Relaxed structures from a DFT study of perovskite SrTiO3 with 1 Ba for Sr in 4 formula units; (111) film at +2% biaxial strain

They can include metastable forms, forms that only their symmetry keeps from distorting, and reference structures, such as a clean host or a free molecule. Many lattices were held, and may come from another functional. Learned potentials proposed many of the starting structures, and made any amorphous part.

A crystal, started in the perovskite structure (1 Ba, 12 O, 3 Sr and 4 Ti atoms), loosely relaxed in PBEsol while clamped as a (111) film:
20
Lattice="3.9251 3.9162 -0.0753 3.9962 -3.9962 0 0.0711 0.08 -7.9172" pbc="T T T"
O 2.097 -1.945 -7.874
O 2.083 1.97 -7.912
O 4.074 -1.986 -5.959
Ti 1.994 -1.874 -6.007
Ti 5.949 -1.911 -6.046
O 6.015 -0.043 -6.008
O 4.04 1.937 -5.977
O 2.084 -0.004 -5.922
Ba 4.011 -3.928 -3.972
Sr 3.943 0.073 -4.041
O 5.98 1.917 -3.978
O 2.026 1.973 -3.94
Ti 1.96 -1.907 -2.011
Ti 5.916 -1.942 -2.043
O 4.003 1.909 -1.979
O 4.037 -2.021 -1.912
O 5.991 -0.082 -1.944
O 2.043 -0.042 -1.941
Sr 3.911 0.029 -0.073
Sr 3.949 -3.929 -0.033

A crystal, started in the perovskite structure (BaSr3Ti4O12), relaxed in PBEsol while clamped as a (111) film:
{"group": "Pm", "cell": {"a": 5.552, "b": 5.652, "c": 7.908, "beta": 91.6}, "sites": [["Ba", "1a", 0.006, 0, 0.4962], ["O", "1a", 0.4904, 0, 0.0041], ["O", "1a", 0.4954, 0, 0.5059], ["O", "1b", 0.9896, 0.5, 0.0042], ["O", "1b", 0.9909, 0.5, 0.5061], ["O", "2c", 0.2429, 0.2529, 0.2507], ["O", "2c", 0.2431, 0.2527, 0.7595], ["O", "2c", 0.7385, 0.2512, 0.2506], ["O", "2c", 0.7409, 0.2493, 0.7581], ["Sr", "1a", 0.0129, 0, 0.9925], ["Sr", "1b", 0.5132, 0.5, 0.9922], ["Sr", "1b", 0.514, 0.5, 0.4898], ["Ti", "1a", 0.514, 0, 0.2387], ["Ti", "1a", 0.5164, 0, 0.7438], ["Ti", "1b", 0.0152, 0.5, 0.2389], ["Ti", "1b", 0.0171, 0.5, 0.7442]]}

A crystal, started in the perovskite structure (BaSr3Ti4O12), relaxed in r2SCAN+rVV10 while clamped as a (111) film:
{"group": "Pm", "cell": {"a": 5.564, "b": 5.661, "c": 7.923, "beta": 91.56}, "sites": [["Ba", "1a", 0.0054, 0, 0.4967], ["O", "1a", 0.4914, 0, 0.0041], ["O", "1a", 0.4958, 0, 0.506], ["O", "1b", 0.9905, 0.5, 0.0041], ["O", "1b", 0.9921, 0.5, 0.5061], ["O", "2c", 0.2436, 0.2535, 0.7592], ["O", "2c", 0.2437, 0.2536, 0.2496], ["O", "2c", 0.7391, 0.2508, 0.2496], ["O", "2c", 0.741, 0.249, 0.7578], ["Sr", "1a", 0.011, 0, 0.9937], ["Sr", "1b", 0.5112, 0.5, 0.9936], ["Sr", "1b", 0.512, 0.5, 0.4916], ["Ti", "1a", 0.5139, 0, 0.2385], ["Ti", "1a", 0.5162, 0, 0.7442], ["Ti", "1b", 0.015, 0.5, 0.2387], ["Ti", "1b", 0.0169, 0.5, 0.7445]]}

A crystal, started in the perovskite structure (BaSr3Ti4O12), relaxed in LDA while clamped as a (111) film:
{"group": "Pm", "cell": {"a": 5.487, "b": 5.596, "c": 7.835, "beta": 91.63}, "sites": [["Ba", "1a", 0.0045, 0, 0.4969], ["O", "1a", 0.4939, 0, 0.0031], ["O", "1a", 0.496, 0, 0.5045], ["O", "1b", 0.9909, 0.5, 0.0031], ["O", "1b", 0.994, 0.5, 0.5047], ["O", "2c", 0.2451, 0.2519, 0.2495], ["O", "2c", 0.2452, 0.2518, 0.7595], ["O", "2c", 0.7406, 0.2524, 0.2503], ["O", "2c", 0.7428, 0.2505, 0.7571], ["Sr", "1a", 0.0102, 0, 0.9936], ["Sr", "1b", 0.5104, 0.5, 0.9935], ["Sr", "1b", 0.5112, 0.5, 0.4911], ["Ti", "1a", 0.5103, 0, 0.2401], ["Ti", "1a", 0.5128, 0, 0.7452], ["Ti", "1b", 0.0111, 0.5, 0.2403], ["Ti", "1b", 0.0134, 0.5, 0.7455]]}
